Relaxed structures from a DFT study of a free-standing 0.77 nm thick (100) film of Ir (Fm-3m); 4 atomic layers, with 6.7 O atoms/nm² adsorbed in an ordered layer on the top face

They can include metastable forms, forms that only their symmetry keeps from distorting, and reference structures, such as a clean host or a free molecule. Many lattices were held, and may come from another functional.

A film (8 Ir and 1 O atoms), relaxed in PBEsol:
9
Lattice="2.724 2.724 0 -2.724 2.724 0 0 0 20.8" pbc="T T F"
Ir -1.347 1.531 7.516
Ir 1.377 1.507 7.516
Ir 0.012 0.158 9.324
Ir 0.018 2.881 9.323
Ir -1.347 1.502 11.248
Ir 1.377 1.538 11.249
Ir -0.052 0.158 13.142
Ir 0.083 2.883 13.142
O -1.347 2.884 14.426

A film (8 Ir and 1 O atoms), relaxed in PBEsol:
9
Lattice="2.724 2.724 0 -2.724 2.724 0 0 0 20.8" pbc="T T F"
Ir -1.352 1.372 7.61
Ir -1.351 4.096 7.61
Ir 0.01 0.011 9.395
Ir 0.011 2.734 9.423
Ir -1.35 1.371 11.359
Ir -1.35 4.096 11.359
Ir 0.014 2.732 13.152
Ir -2.71 2.732 13.275
O -2.683 2.709 15.032

A film (8 Ir and 1 O atoms), relaxed in r2SCAN:
9
Lattice="2.724 2.724 0 -2.724 2.724 0 0 0 20.8" pbc="T T F"
Ir -1.334 4.017 7.621
Ir 1.415 4.017 7.621
Ir 0.04 2.656 9.443
Ir 0.04 5.378 9.443
Ir -1.299 4.017 11.387
Ir 1.38 4.017 11.387
Ir 0.04 2.723 13.298
Ir 0.04 5.311 13.298
O 0.04 1.293 14.586
